Relaxed surfaces of Cu2ZnIn2S5 (C2221)

Miller indices refer to the conventional cell with roughly a = 27.4 Å, b = 5.5 Å, c = 5.5 Å. A slab's termination, or an adsorbate's site, needn't be the most stable one. Unless it was free, the lattice is the bulk crystal's, which may come from another functional.

A (011) slab (24 Cu, 24 In, 60 S and 12 Zn atoms), relaxed in r2SCAN+rVV10:
120
Lattice="7.735 0 0 0 27.559 0 0 0 24.2372" pbc="T T F"
S 1.69 0.066 7.007
S 6.062 16.404 7.018
S 5.833 0.128 7.123
S 5.743 5.668 7.099
S 2.145 10.874 7.119
S 1.896 16.52 7.148
S 2.112 21.968 7.142
S 1.864 5.679 7.22
S 5.704 22.01 7.162
S 5.712 10.941 7.258
In 4.071 17.476 7.706
In 0.053 23.044 7.735
In 3.682 1.105 7.753
Cu 7.703 1.17 7.807
Zn 3.875 6.626 7.816
Zn 7.599 6.655 7.822
In 0.145 11.908 7.838
Cu 0.024 17.573 7.788
Cu 3.896 23.118 7.805
Cu 3.849 12.025 7.901
Cu 1.98 26.485 8.949
Cu 5.748 4.492 9.044
Cu 5.782 15.331 8.996
Zn 2.012 20.676 9.048
S 7.508 2.937 9.148
Cu 1.861 9.817 9.113
S 0.032 19.398 9.069
Zn 5.803 20.713 9.073
S 3.748 24.943 9.067
In 5.859 26.251 9.126
In 1.857 4.256 9.233
S 3.983 13.841 9.178
In 1.867 15.157 9.207
S 3.971 2.971 9.324
In 5.673 9.606 9.327
S 3.921 19.357 9.27
S 0.217 24.95 9.258
S 0.064 8.324 9.374
S 3.62 8.268 9.387
S 7.546 13.805 9.362
S 2.015 0.119 10.957
S 5.729 16.586 10.974
S 1.865 22.014 11.015
S 5.931 22.058 11.023
Cu 0.047 23.436 10.991
Cu 3.868 1.497 11.099
S 5.745 5.658 11.069
S 1.801 11.053 11.096
In 0.021 18.019 11.135
Cu 3.885 17.961 11.104
In 3.88 23.459 11.07
S 5.661 0.051 11.216
In 7.679 1.486 11.166
Cu 7.678 12.422 11.205
S 2.044 16.59 11.247
S 1.856 5.609 11.333
Zn 3.788 6.933 11.304
Zn 7.683 6.974 11.292
In 3.843 12.465 11.254
S 5.857 11.019 11.374
S 3.907 19.389 12.905
Zn 1.975 20.713 12.933
Zn 5.814 20.754 12.946
S 7.64 24.799 12.863
S 3.718 2.811 12.99
S 0.101 13.831 13.021
In 1.919 26.245 12.984
Cu 5.819 26.202 13.032
Cu 1.878 4.182 13.133
In 5.742 4.24 13.102
Cu 1.894 15.276 13.138
In 5.818 15.266 13.071
S 3.962 24.832 13.141
S 3.898 8.234 13.222
S 7.566 8.279 13.214
In 1.883 9.679 13.167
Cu 5.715 9.657 13.246
S 0.017 19.437 13.169
S 0.033 2.807 13.263
S 3.748 13.898 13.28
S 5.952 0.025 14.875
S 1.791 16.751 14.913
S 2.143 22.048 14.851
S 5.698 22.104 14.863
In 0.089 23.386 14.91
In 3.895 1.378 15.03
S 1.842 5.577 14.967
S 5.546 11.171 14.979
In 3.905 18.036 15.004
S 1.779 0.061 15.059
In 7.638 12.471 15.111
S 5.989 16.716 15.089
Cu 3.902 23.596 15.124
Cu 7.715 1.551 15.241
S 5.731 5.619 15.168
Zn 3.75 6.896 15.189
Zn 7.695 6.933 15.164
S 2.015 11.164 15.17
Cu 0.014 18.272 15.193
Cu 3.783 12.706 15.289
Cu 1.914 25.804 16.336
Cu 5.739 3.794 16.449
Cu 1.867 9.339 16.432
Cu 5.794 14.95 16.43
Zn 1.887 20.406 16.421
Zn 5.898 20.434 16.415
In 5.618 25.688 16.399
In 1.692 3.697 16.531
In 5.709 9.265 16.502
In 2.08 14.885 16.484
S 3.898 19.458 17.018
S 0.05 24.72 16.979
S 3.866 2.74 17.089
S 0.059 8.231 17.075
S 3.651 8.188 17.095
S 7.665 13.908 17.114
S 0.019 19.448 17.139
S 3.618 24.654 17.118
S 7.435 2.624 17.219
S 4.073 13.846 17.23

A (111) slab (12 Cu, 12 In, 30 S and 6 Zn atoms), relaxed in r2SCAN+rVV10 with the first 20 atoms held:
60
Lattice="7.735 0 0 1.9381 13.9145 0 0 0 25.3618" pbc="T T F"
S 3.969 12.855 11
S 7.608 12.824 11.226
Cu 3.85 0.308 11.307
In 7.718 0.306 11.307
S 5.786 4.464 11.78
S 1.914 4.433 11.997
Zn 3.85 5.746 12.07
Zn 7.718 5.75 12.071
S 1.804 9.823 12.528
S 5.896 9.792 12.753
In 3.85 11.19 12.834
Cu 7.718 11.188 12.834
S 3.732 1.435 13.305
S 7.827 1.404 13.527
Cu 1.912 2.802 13.61
In 5.78 2.798 13.609
S 3.956 6.779 14.166
S 7.604 6.779 14.17
In 1.912 8.16 14.362
Cu 5.78 8.156 14.361
S 3.656 13.302 7.195
S 7.813 13.366 7.216
S 5.794 4.978 7.851
In 3.745 0.327 7.974
Cu 7.711 0.433 8.013
S 1.93 5.017 7.95
Zn 7.654 5.9 8.648
Zn 3.939 5.897 8.656
S 5.713 10.397 8.66
S 2.137 10.246 8.791
Cu 3.845 11.732 8.841
In 7.884 11.581 8.977
S 7.553 2.046 9.529
Cu 5.773 3.555 9.623
S 4.005 2.021 9.739
In 1.915 3.336 9.752
S 3.746 7.355 10.403
S 7.838 7.368 10.393
Cu 1.915 8.797 10.45
In 5.782 8.775 10.466
S 7.911 12.298 14.805
S 3.74 12.382 15.025
In 5.892 13.654 15.111
Cu 9.596 13.812 15.267
S 1.875 3.903 15.61
S 5.762 3.896 15.827
Zn 3.795 5.188 15.937
Zn 7.72 5.215 15.949
Cu 3.859 10.429 16.068
S 5.785 9.414 16.327
S 2.024 9.323 16.594
In 1.717 1.829 16.908
Cu 5.752 1.916 16.857
In 7.8 10.968 16.99
S 7.46 0.647 17.417
S 3.883 0.792 17.359
Cu 1.89 7.348 17.558
In 5.742 7.332 17.576
S 3.704 6.152 18.035
S 7.803 6.184 18.049

A (111) slab (12 Cu, 12 In, 30 S and 6 Zn atoms), relaxed in r2SCAN+rVV10 with the first 20 atoms held:
60
Lattice="7.735 0 0 1.9381 13.9145 0 0 0 25.3618" pbc="T T F"
S 3.969 12.855 11
S 7.608 12.824 11.226
Cu 3.85 0.308 11.307
In 7.718 0.306 11.307
S 5.786 4.464 11.78
S 1.914 4.433 11.997
Zn 3.85 5.746 12.07
Zn 7.718 5.75 12.071
S 1.804 9.823 12.528
S 5.896 9.792 12.753
In 3.85 11.19 12.834
Cu 7.718 11.188 12.834
S 3.732 1.435 13.305
S 7.827 1.404 13.527
Cu 1.912 2.802 13.61
In 5.78 2.798 13.609
S 3.956 6.779 14.166
S 7.604 6.779 14.17
In 1.912 8.16 14.362
Cu 5.78 8.156 14.361
S 3.651 13.308 7.195
S 7.814 13.363 7.213
S 1.929 5.013 7.95
S 5.793 4.976 7.853
In 3.747 0.323 7.962
Cu 7.706 0.436 8.013
Zn 7.654 5.897 8.649
Zn 3.937 5.895 8.656
S 5.719 10.403 8.664
S 2.146 10.26 8.809
Cu 3.848 11.757 8.871
In 7.884 11.582 8.976
S 7.553 2.047 9.531
Cu 5.771 3.554 9.626
S 4.004 2.016 9.733
In 1.916 3.333 9.752
S 3.749 7.355 10.401
S 7.839 7.368 10.391
Cu 1.919 8.801 10.457
In 5.784 8.778 10.464
S 7.913 12.288 14.809
S 3.744 12.379 15.026
In 5.902 13.647 15.11
Cu 9.601 13.799 15.262
S 1.876 3.907 15.608
S 5.762 3.899 15.825
Zn 3.796 5.192 15.942
Zn 7.72 5.217 15.952
Cu 3.866 10.422 16.074
S 5.808 9.426 16.316
S 2.02 9.325 16.583
In 1.719 1.83 16.902
Cu 5.752 1.921 16.857
In 7.812 11.017 17.061
S 7.46 0.649 17.407
S 3.885 0.793 17.355
Cu 1.888 7.353 17.554
In 5.745 7.35 17.562
S 3.709 6.166 18.033
S 7.801 6.19 18.046

A (510) slab (12 Cu, 12 In, 30 S and 6 Zn atoms), relaxed in r2SCAN+rVV10:
60
Lattice="5.4634 0 0 0 19.4232 0 0 0 24.2561" pbc="T T F"
S 3.982 2.785 6.966
S 3.969 6.86 7.045
S 4.208 18.498 7.018
S 4.212 14.616 7.116
S 4.044 10.875 7.258
Cu 5.088 1.002 7.694
In 5.09 4.722 7.699
Cu 5.081 16.592 7.729
In 5.115 8.798 7.868
Zn 5.213 12.777 7.868
Cu 2.979 3.008 8.991
In 2.825 18.597 8.98
S 1.411 1.251 9.063
Cu 2.904 6.924 9.098
In 2.845 14.81 9.14
S 1.588 4.988 9.172
Zn 2.767 10.841 9.225
S 1.25 16.661 9.265
S 1.555 8.808 9.376
S 1.434 12.694 9.364
S 4.286 10.788 11.042
In 0.041 1.024 11.114
S 4.003 3.07 11.077
S 4.153 6.997 11.067
In 0.137 4.934 11.206
Cu 0.061 12.749 11.225
S 4.282 14.661 11.182
Cu 5.454 16.655 11.191
S 4.052 18.47 11.204
Zn 0.113 8.851 11.278
Cu 2.792 3.071 13.031
Zn 2.845 6.969 12.978
In 2.868 10.886 13.05
S 1.551 1.159 13.074
In 2.773 14.796 13.142
S 1.32 16.774 13.052
Cu 2.723 18.588 13.065
S 1.554 5.033 13.214
S 1.421 8.824 13.189
S 1.271 12.75 13.179
S 4.166 3.127 14.892
S 4.287 7.013 14.88
Zn 0.035 4.98 15.031
S 3.981 18.583 14.991
In 0.113 1.011 15.116
S 4.319 10.832 15.084
Cu 0.173 8.896 15.159
S 4.143 14.569 15.193
Cu 0.247 12.812 15.265
In 0.093 16.646 15.276
Zn 2.482 3.043 16.388
In 2.383 7.022 16.388
Cu 2.349 18.652 16.527
In 2.358 11.099 16.557
Cu 2.357 14.819 16.562
S 1.312 4.946 16.998
S 1.48 1.205 17.14
S 1.237 8.96 17.211
S 1.477 16.745 17.238
S 1.25 13.036 17.29
